Relaxed structures: Cc Cu2SiSe3(010) on I-42d AgGaS2(110)

1 cell of Cu2SiSe3(010) on 1 of AgGaS2(110), with [100] along [1-11]; the film is strained by +4.2% and −4.5% in the plane and +0.8% along its normal. The learned potential PET-MAD placed the film on the substrate, for up to three pairs of terminations. DFT then relaxed up to 6 Å on each side of the interface, with the rest of the substrate held and the rest of the film rigid, and the same atoms of each slab alone.

The interface (11 Ag, 16 Cu, 11 Ga, 22 S, 24 Se and 8 Si atoms), relaxed in r2SCAN+rVV10:
92
Lattice="6.56 0 0 -1.5469 6.375 0 0 0 60.48" pbc="T T F"
S 2.85 5.71 7.888
S 0.042 2.32 8.542
Ga 6.098 0.163 8.916
Ag 2.267 3.533 8.861
Ag 1.957 6.259 10.193
S -0.564 5.521 10.306
Ga 5.769 3.246 10.431
S 3.637 2.438 10.652
S 0.32 2.533 12.316
Ag 6.537 0.018 12.492
Ga 2.497 3.181 12.476
S 2.626 5.462 12.588
S 3.425 2.27 14.344
Ga 3.28 0 14.497
Ag -0.773 3.188 14.497
S -0.439 5.699 14.651
S 2.841 5.699 16.371
Ga 0 0 16.525
Ag 2.507 3.188 16.525
S 0.145 2.27 16.679
S -0.629 5.457 18.399
Ag 3.28 0 18.552
Ga -0.773 3.188 18.552
S 3.615 2.511 18.706
S 0.335 2.511 20.426
Ag 0 0 20.58
Ga 2.507 3.188 20.58
S 2.651 5.457 20.734
S 3.425 2.27 22.454
Ga 3.28 0 22.607
Ag -0.773 3.188 22.607
S -0.439 5.699 22.761
S 2.825 5.713 24.493
Ga 6.548 0.002 24.624
Ag 2.47 3.204 24.606
S 0.123 2.266 24.817
S -0.614 5.444 26.464
Ag 3.278 0.02 26.717
Ga 5.757 3.183 26.697
S 3.572 2.537 26.802
Ag 0.07 0.073 28.588
S 0.274 2.568 28.622
Ga 2.482 3.164 28.71
S 2.703 5.462 28.875
Se 3.592 2.193 30.626
Cu -0.665 3.134 30.627
Si 1.744 6.21 30.687
Se -0.411 5.566 30.773
Se 2.859 5.51 32.52
Cu 2.552 3.153 32.575
Se 0.308 2.344 32.684
Cu -1.475 6.361 32.757
Cu 3.468 0.004 34.513
Se 3.61 2.408 34.573
Si 5.788 3.014 34.561
Se -0.406 5.391 34.667
Se 0.354 2.209 36.485
Cu 2.665 3.206 36.599
Se 2.837 5.614 36.571
Si 5.018 6.199 36.564
Cu -0.713 3.155 38.429
Se -0.454 5.523 38.418
Se 3.6 2.337 38.605
Cu 1.791 6.345 38.594
Cu 0.154 0.013 40.42
Se 0.332 2.423 40.454
Si 2.513 3.011 40.461
Se 2.856 5.397 40.539
Se 3.634 2.209 42.374
Cu -0.615 3.206 42.488
Se -0.443 5.614 42.46
Si 1.738 6.199 42.454
Cu 2.567 3.155 44.319
Se 2.826 5.523 44.308
Se 0.32 2.337 44.495
Cu -1.489 6.345 44.483
Cu 3.434 0.013 46.31
Se 3.612 2.423 46.344
Si 5.793 3.011 46.35
Se -0.424 5.397 46.428
Se 0.343 2.208 48.273
Se 2.849 5.62 48.343
Cu 2.697 3.215 48.389
Si 5.038 6.2 48.353
Se -0.463 5.529 50.207
Cu -0.693 3.096 50.324
Se 3.577 2.292 50.401
Cu 1.899 6.197 50.481
Cu 6.083 0.329 51.573
Si 2.211 3.446 51.742
Se 0.326 2.498 52.438
Se 2.728 5.436 52.597

The strained slab of Cc Cu2SiSe3(010) alone (16 Cu, 24 Se and 8 Si atoms), relaxed in r2SCAN+rVV10:
48
Lattice="6.56 0 0 -1.5469 6.375 0 0 0 35.84" pbc="T T F"
Se 3.695 2.31 6.786
Se -0.428 5.849 6.947
Si 2.986 0.424 7.794
Cu 5.506 3.683 7.756
Cu 2.566 2.762 8.809
Se 2.754 5.366 8.95
Cu 4.997 6.189 9.046
Se 0.243 2.269 9.178
Cu 3.524 0.039 10.929
Se 3.605 2.447 11.02
Si 5.796 3.029 11.043
Se -0.43 5.403 11.102
Se 0.352 2.215 12.946
Se 2.835 5.621 13.032
Si 5.016 6.206 13.025
Cu 2.663 3.213 13.06
Cu -0.716 3.162 14.89
Se -0.456 5.529 14.88
Se 3.598 2.344 15.066
Cu 1.789 6.351 15.055
Cu 0.152 0.02 16.881
Se 0.33 2.429 16.916
Si 2.511 3.018 16.922
Se 2.854 5.404 17
Se 3.632 2.215 18.835
Cu -0.617 3.213 18.949
Se -0.445 5.621 18.922
Si 1.736 6.206 18.915
Cu 2.564 3.162 20.78
Se 2.824 5.529 20.769
Cu -1.491 6.351 20.944
Se 0.318 2.344 20.956
Cu 3.432 0.02 22.771
Se 3.61 2.429 22.805
Si 5.791 3.018 22.811
Se -0.426 5.404 22.89
Se 0.341 2.215 24.734
Cu 2.695 3.221 24.85
Se 2.846 5.627 24.804
Si 5.036 6.206 24.814
Se -0.465 5.536 26.668
Cu -0.695 3.103 26.785
Se 3.575 2.298 26.862
Cu 1.897 6.203 26.942
Cu 6.081 0.335 28.035
Si 2.208 3.452 28.203
Se 0.323 2.504 28.9
Se 2.726 5.443 29.058
